Relaxed structures from a DFT study of interstitial Cl in amorphous In-Zn oxide (In:Zn = 1:3)

They can include metastable forms and reference structures, such as a clean host or a free molecule. Learned potentials proposed many of the starting structures, and made any amorphous part.

A periodic cell (ClIn18O81Zn54, charge -1), relaxed in r2SCAN:
154
Lattice="12.3941 0 0 0 12.3941 0 0 0 12.3941" pbc="T T T"
Cl 11.1 3.225 0.237
Zn 9.201 0.831 0.336
Zn 10.392 7.377 0.39
Zn 1.326 8.308 0.439
O 10.015 9.267 0.381
O 8.309 2.671 0.54
Zn 8.88 4.597 0.724
O 8.236 11.658 0.915
O 0.958 4.93 0.991
O 4.83 11.225 1.133
Zn 1.714 11.828 1.059
O 0.847 1.298 1.269
O 6.875 5.019 1.279
Zn 6.477 12.185 1.335
O 5.581 1.601 1.374
O 7.084 9.024 1.401
O 12.345 11.043 1.407
In 6.524 7.082 1.532
O 12.124 7.665 1.479
O 10.033 5.865 1.633
O 3.424 4.512 1.685
Zn 6.988 3.005 1.935
Zn 3.016 6.61 1.937
In 1.59 3.138 2.028
O 2.48 8.747 1.981
Zn 3.982 0.866 2.132
In 11.296 9.494 2.21
O 10.169 0.91 2.254
Zn 3.745 10.172 2.337
Zn 11.968 0.256 2.499
Zn 10.548 2.745 2.544
In 12.202 5.776 2.536
O 2.743 11.871 2.723
O 4.852 6.758 2.762
Zn 4.853 4.714 2.953
Zn 8.023 9.221 3.011
O 12.198 3.584 3.132
Zn 8.924 12.073 3.062
O 7.014 0.084 3.267
O 2.846 2.052 3.276
O 8.98 3.581 3.299
O 7.859 7.217 3.343
O 1.674 6.324 3.43
O 9.69 10.194 3.361
O 6.035 3.309 3.628
In 9.146 5.631 3.605
Zn 1.671 8.326 3.715
O 4.662 9.815 4.032
O 12.271 8.998 4.127
Zn 6.03 11.092 4.185
O 0.02 0.166 4.382
Zn 2.099 0.394 4.425
Zn 6.398 1.565 4.381
O 11.103 5.773 4.376
Zn 4.817 7.846 4.368
Zn 3.404 3.08 4.78
O 7.421 9.825 4.85
O 4.249 4.799 4.938
Zn 0.258 10.67 5.044
Zn 12.019 3.989 5.055
Zn 8.939 3.105 5.167
O 2.979 8.03 5.188
Zn 7.712 7.364 5.314
Zn 11.446 7.515 5.297
O 9.202 12.316 5.288
In 2.373 5.905 5.419
O 1.555 3.913 5.462
Zn 6.139 4.278 5.498
O 7.943 5.297 5.527
In 9.457 10.1 5.545
O 5.834 0.114 5.627
O 2.071 11.11 5.645
Zn 3.527 9.866 5.706
O 9.593 7.958 5.771
O 7.306 2.512 5.89
O 3.188 1.506 5.952
O 10.678 2.841 5.953
O 5.925 7.634 6.023
In 11.074 0.652 6.101
O 0.554 6.856 6.307
Zn 7.629 12.198 6.339
O 11.238 10.799 6.449
Zn 6.466 9.465 6.632
O 0.567 0.889 7.113
In 1.717 2.589 7.123
O 4.857 10.437 7.124
In 4.476 0.321 7.201
O 3.09 6.205 7.415
O 8.242 9.653 7.428
O 5.898 4.877 7.548
Zn 4.983 6.647 7.468
Zn 1.639 11.482 7.5
Zn 1.716 7.833 7.582
Zn 7.354 1.903 7.718
In 8.017 5.243 7.661
Zn 11.954 5.995 7.778
Zn 9.343 7.998 7.833
O 10.16 5.341 7.908
Zn 10.306 3.192 7.992
O 0.43 4.042 8.065
O 10.423 1.115 8.195
O 2.32 9.49 8.231
O 7.504 12.264 8.246
Zn 11.241 10.159 8.328
O 5.533 1.751 8.385
O 11.131 8.242 8.415
O 8.245 3.35 8.53
Zn 4.247 9.526 8.704
O 3.035 12.303 8.659
O 3.015 3.069 8.75
Zn 12.176 0.643 8.923
O 8.17 6.899 8.94
In 2.163 5.113 8.991
O 5.197 7.826 9.039
O 0.344 11.197 9.007
In 5.013 3.695 9.062
O 0.931 6.8 9.1
Zn 8.156 10.518 9.163
Zn 9.723 0.243 9.818
Zn 6.472 0.502 9.823
O 10.015 10.693 9.766
Zn 12.345 3.309 9.869
Zn 9.835 5.575 9.918
O 10.465 3.546 9.951
Zn 6.965 7.907 10.075
Zn 12.043 7.865 10.085
In 1.789 10.306 10.207
In 2.856 1.212 10.322
O 0.734 1.58 10.295
O 3.96 5.319 10.257
O 7.283 9.703 10.646
O 8.166 0.986 10.687
In 8.437 3.028 10.686
O 3.767 9.549 10.686
O 6.147 3.414 10.827
O 1.205 4.49 10.769
O 4.928 0.428 10.893
In 4.169 7.426 10.885
O 8.456 5.075 11.24
O 11.034 6.536 11.152
O 0.377 9.209 11.33
O 10.756 0.135 11.613
Zn 10.983 10.544 11.585
O 2.325 11.819 11.604
Zn 6.507 5.126 11.667
O 6.048 7.004 11.745
Zn 4.33 11.141 11.714
O 3.288 2.579 11.856
Zn 12.25 5.281 11.861
Zn 12.308 1.144 12.008
Zn 5.187 2.119 11.983
In 2.868 4.642 12.046
O 2.739 6.891 12.312
Zn 8.084 9.945 12.387

A periodic cell (ClIn18O81Zn54, charge -1), relaxed in HSE06:
154
Lattice="12.3941 0 0 0 12.3941 0 0 0 12.3941" pbc="T T T"
Zn 8.082 9.945 0
Cl 11.106 3.225 0.238
Zn 9.19 0.829 0.323
Zn 10.406 7.399 0.391
Zn 1.331 8.315 0.445
O 10.047 9.293 0.378
O 8.318 2.691 0.542
Zn 8.873 4.618 0.709
O 8.217 11.665 0.92
O 0.941 4.943 1.007
O 4.928 11.029 1.063
Zn 1.747 11.855 1.071
O 0.857 1.317 1.265
O 6.875 5.02 1.262
O 5.574 1.593 1.354
O 7.177 8.943 1.393
Zn 6.432 12.152 1.352
In 6.509 7.062 1.528
O 12.123 7.679 1.493
O 0.012 11.053 1.477
O 10.03 5.877 1.627
O 3.407 4.493 1.669
Zn 6.98 3.015 1.931
Zn 3.007 6.607 1.931
In 1.537 3.164 2.035
O 2.482 8.757 1.985
Zn 3.974 1.027 2.178
In 11.314 9.515 2.202
O 10.167 0.908 2.254
Zn 3.778 10.174 2.326
Zn 11.968 0.278 2.504
Zn 10.504 2.752 2.53
In 12.194 5.796 2.54
O 2.851 11.937 2.693
O 4.846 6.751 2.752
Zn 4.818 4.709 2.965
Zn 8.049 9.164 3.031
Zn 8.904 12.041 2.999
O 12.162 3.598 3.128
O 7 0.075 3.268
O 2.787 2.111 3.297
O 8.962 3.601 3.312
O 1.669 6.316 3.435
O 7.835 7.172 3.367
O 9.701 10.182 3.352
O 6.003 3.287 3.622
In 9.154 5.634 3.591
Zn 1.671 8.322 3.708
O 4.663 9.811 4.041
O 12.275 9.006 4.123
Zn 6.036 11.088 4.218
O 0.027 0.184 4.387
Zn 2.105 0.391 4.421
Zn 6.436 1.553 4.4
O 11.093 5.791 4.362
Zn 4.811 7.841 4.367
Zn 3.374 3.1 4.814
O 7.429 9.812 4.839
O 4.243 4.808 4.945
Zn 12.011 3.984 5.046
Zn 0.252 10.684 5.035
Zn 8.934 3.16 5.194
O 2.975 8.02 5.188
Zn 7.72 7.337 5.331
Zn 11.446 7.53 5.289
O 9.209 12.304 5.313
In 2.36 5.913 5.426
O 1.542 3.925 5.491
Zn 6.139 4.271 5.501
In 9.458 10.107 5.529
O 7.961 5.276 5.558
O 2.071 11.11 5.632
O 5.86 0.107 5.661
Zn 3.525 9.864 5.703
O 9.592 7.974 5.771
O 7.301 2.524 5.893
O 3.194 1.51 5.958
O 10.675 2.84 5.954
O 5.927 7.616 6.022
In 11.072 0.654 6.103
O 0.541 6.846 6.306
O 11.236 10.804 6.435
Zn 7.65 12.166 6.381
Zn 6.46 9.444 6.619
O 0.57 0.893 7.102
In 1.713 2.583 7.13
O 4.856 10.43 7.126
In 4.483 0.332 7.2
O 3.077 6.196 7.416
O 8.237 9.686 7.406
Zn 4.978 6.63 7.473
Zn 1.652 11.479 7.496
O 5.897 4.862 7.569
Zn 1.704 7.818 7.59
Zn 7.336 1.927 7.72
In 8.011 5.238 7.685
Zn 11.963 5.963 7.773
Zn 9.346 8.013 7.829
O 10.156 5.346 7.932
Zn 10.315 3.192 8.005
O 0.428 4.024 8.08
O 10.453 1.125 8.2
O 2.3 9.488 8.223
Zn 11.246 10.177 8.313
O 7.532 12.297 8.278
O 5.524 1.753 8.392
O 11.126 8.267 8.424
O 8.259 3.353 8.536
O 3.043 12.324 8.644
O 3.013 3.091 8.725
Zn 4.224 9.505 8.691
Zn 12.202 0.638 8.916
O 8.137 6.921 8.895
In 2.158 5.105 8.993
O 5.172 7.811 9.045
O 0.358 11.195 9.008
In 4.996 3.691 9.067
O 0.92 6.778 9.097
Zn 8.16 10.514 9.158
O 10.015 10.722 9.741
Zn 9.712 0.267 9.806
Zn 6.48 0.518 9.834
Zn 12.358 3.3 9.887
Zn 9.86 5.558 9.927
O 10.473 3.54 9.969
Zn 6.943 7.906 10.07
Zn 12.041 7.859 10.077
In 1.782 10.296 10.207
In 2.858 1.182 10.33
O 0.748 1.572 10.298
O 3.943 5.315 10.261
O 7.304 9.692 10.639
O 8.173 1.011 10.705
In 8.441 3.041 10.687
O 3.734 9.519 10.668
O 6.147 3.417 10.809
O 1.207 4.498 10.778
O 4.926 0.41 10.887
In 4.157 7.415 10.888
O 8.451 5.08 11.22
O 11.037 6.543 11.159
O 0.385 9.205 11.321
Zn 10.96 10.544 11.539
O 10.759 0.132 11.611
O 2.333 11.806 11.598
Zn 6.506 5.126 11.656
O 6.024 6.997 11.744
Zn 4.337 11.109 11.693
O 3.304 2.586 11.807
Zn 12.247 5.279 11.868
Zn 12.306 1.14 12.008
Zn 5.189 2.107 11.957
In 2.865 4.632 12.041
O 2.737 6.88 12.312
